Relaxed structures from a DFT study of a free-standing 0.81 nm diameter [110] nanowire of CoSi (P213); 30 atoms per repeat

They can include metastable forms, forms that only their symmetry keeps from distorting, and reference structures, such as a clean host or a free molecule. Many lattices were held, and may come from another functional.

A wire (15 Co and 15 Si atoms), relaxed in PBEsol:
30
Lattice="6.1989 0 0 0 18.7 0 0 -9.35 16.1947" pbc="T F F"
Si 5.194 4.64 4.536
Co 3.129 5.562 4.609
Si 1.547 4.002 5.111
Si 4.671 7.116 5.325
Co 3.715 3.193 5.429
Co 0.564 6.052 5.388
Si 5.667 2.946 6.497
Co 1.617 2.354 6.628
Si 2.493 6.361 6.564
Co 4.679 5.28 6.691
Si 3.063 3.77 7.416
Si 0.003 6.901 7.417
Co 0.87 4.709 7.472
Co 4.067 7.632 7.547
Co 3.961 1.796 7.562
Co 6.147 2.518 8.687
Co 3.084 5.536 8.696
Si 2.16 7.76 8.706
Si 2.076 1.588 8.754
Si 5.245 4.634 8.803
Si 1.529 4.12 9.542
Co 3.798 3.071 9.626
Co 0.693 6.288 9.555
Si 4.723 7.082 9.624
Co 1.556 2.354 10.764
Si 5.666 3.072 10.908
Co 4.632 5.206 10.855
Si 2.551 6.16 10.951
Co 0.893 4.738 11.587
Si 2.991 3.811 11.671

A wire (15 Co and 15 Si atoms), relaxed in r2SCAN:
30
Lattice="6.1989 0 0 0 18.7 0 0 -9.35 16.1947" pbc="T F F"
Si 5.195 4.643 4.539
Co 3.136 5.567 4.607
Si 1.551 4.007 5.118
Si 4.677 7.116 5.329
Co 3.721 3.198 5.443
Co 0.565 6.051 5.392
Si 5.669 2.939 6.493
Co 1.613 2.358 6.63
Si 2.493 6.372 6.559
Co 4.674 5.281 6.692
Si 3.063 3.76 7.433
Si 0.004 6.901 7.412
Co 0.871 4.708 7.477
Co 4.073 7.628 7.548
Co 3.961 1.78 7.559
Co 6.15 2.519 8.684
Co 3.081 5.539 8.692
Si 2.165 7.763 8.689
Si 2.076 1.59 8.758
Si 5.248 4.633 8.803
Si 1.527 4.125 9.549
Co 0.702 6.3 9.543
Co 3.798 3.073 9.622
Si 4.724 7.071 9.62
Co 1.548 2.353 10.762
Co 4.622 5.198 10.849
Si 5.665 3.075 10.905
Si 2.547 6.147 10.955
Co 0.887 4.74 11.588
Si 2.978 3.812 11.668

A wire (15 Co and 15 Si atoms, net moment 11.5 μB), relaxed in r2SCAN:
30
Lattice="6.1989 0 0 0 18.7 0 0 -9.35 16.1947" pbc="T F F"
Si 5.192 4.702 4.478
Co 3.079 5.614 4.53
Si 1.546 3.996 5.146
Co 3.712 3.183 5.31
Si 4.743 7.15 5.283
Co 0.632 6.049 5.379
Si 5.636 2.993 6.491
Co 1.57 2.31 6.618
Si 2.518 6.381 6.57
Co 4.664 5.26 6.659
Si 3.078 3.712 7.377
Si 6.191 6.863 7.414
Co 0.868 4.679 7.484
Co 4 1.699 7.551
Co 4.059 7.654 7.557
Co 6.131 2.483 8.712
Co 3.091 5.484 8.681
Si 2.082 1.622 8.781
Si 5.237 4.622 8.791
Si 2.239 7.724 8.833
Si 1.531 4.11 9.545
Co 3.752 3.069 9.627
Co 0.685 6.282 9.567
Si 4.691 7.095 9.627
Co 1.538 2.391 10.842
Si 5.626 3.092 10.948
Co 4.652 5.217 10.851
Si 2.576 6.188 10.939
Co 0.856 4.772 11.623
Si 3.011 3.853 11.709
